Relaxed crystal structures

Cs2HgPdI6 (I4/mmm), relaxed in HSEsol:
{"group": "I4/mmm", "cell": {"a": 8.373, "c": 11.761}, "sites": [["Cs", "4d", 0, 0.5, 0.25], ["Hg", "2a", 0, 0, 0], ["Pd", "2b", 0, 0, 0.5], ["I", "4e", 0, 0, 0.2231], ["I", "8h", 0.2798, 0.2798, 0]]}

Cs2PbSnI6 (Fm-3m), relaxed in HSEsol:
{"group": "Fm-3m", "cell": {"a": 12.424}, "sites": [["Cs", "8c", 0.25, 0.25, 0.25], ["Pb", "4a", 0, 0, 0], ["Sn", "4b", 0.5, 0.5, 0.5], ["I", "24e", 0.2522, 0, 0]]}

Cs2NaLaI6 (Fm-3m), relaxed in HSEsol:
{"group": "Fm-3m", "cell": {"a": 12.372}, "sites": [["Cs", "8c", 0.25, 0.25, 0.25], ["La", "4a", 0, 0, 0], ["Na", "4b", 0.5, 0.5, 0.5], ["I", "24e", 0.2511, 0, 0]]}

Cs2SrPbI6 (P4/mmm), relaxed in HSEsol:
{"group": "P4/mmm", "cell": {"a": 6.307, "c": 12.631}, "sites": [["Cs", "2h", 0.5, 0.5, 0.2446], ["Pb", "1a", 0, 0, 0], ["Sr", "1b", 0, 0, 0.5], ["I", "2f", 0, 0.5, 0], ["I", "2e", 0, 0.5, 0.5], ["I", "2g", 0, 0, 0.2476]]}

Cs2HgThI6 (Fm-3m), relaxed in HSEsol:
{"group": "Fm-3m", "cell": {"a": 13.005}, "sites": [["Cs", "8c", 0.25, 0.25, 0.25], ["Th", "4a", 0, 0, 0], ["Hg", "4b", 0.5, 0.5, 0.5], ["I", "24e", 0.2338, 0, 0]]}

Cs2LaInI6 (Fm-3m), relaxed in HSEsol:
{"group": "Fm-3m", "cell": {"a": 12.802}, "sites": [["Cs", "8c", 0.25, 0.25, 0.25], ["La", "4a", 0, 0, 0], ["In", "4b", 0.5, 0.5, 0.5], ["I", "24e", 0.2432, 0, 0]]}

Cs2BaSnI6 (P4/mmm), relaxed in HSEsol:
{"group": "P4/mmm", "cell": {"a": 6.432, "c": 12.825}, "sites": [["Cs", "2h", 0.5, 0.5, 0.2266], ["Sn", "1a", 0, 0, 0], ["Ba", "1b", 0, 0, 0.5], ["I", "2f", 0, 0.5, 0], ["I", "2e", 0, 0.5, 0.5], ["I", "2g", 0, 0, 0.2381]]}

Cs2BaSnI6 (P4/mmm), relaxed in HSEsol:
{"group": "P4/mmm", "cell": {"a": 9.054, "c": 6.432}, "sites": [["Cs", "2e", 0, 0.5, 0.5], ["Sn", "1a", 0, 0, 0], ["Ba", "1c", 0.5, 0.5, 0], ["I", "4j", 0.241, 0.241, 0], ["I", "1b", 0, 0, 0.5], ["I", "1d", 0.5, 0.5, 0.5]]}

Cs2SrPbI6 (P4/mmm), relaxed in HSEsol:
{"group": "P4/mmm", "cell": {"a": 8.93, "c": 6.306}, "sites": [["Cs", "2e", 0, 0.5, 0.5], ["Pb", "1a", 0, 0, 0], ["Sr", "1c", 0.5, 0.5, 0], ["I", "4j", 0.2483, 0.2483, 0], ["I", "1b", 0, 0, 0.5], ["I", "1d", 0.5, 0.5, 0.5]]}
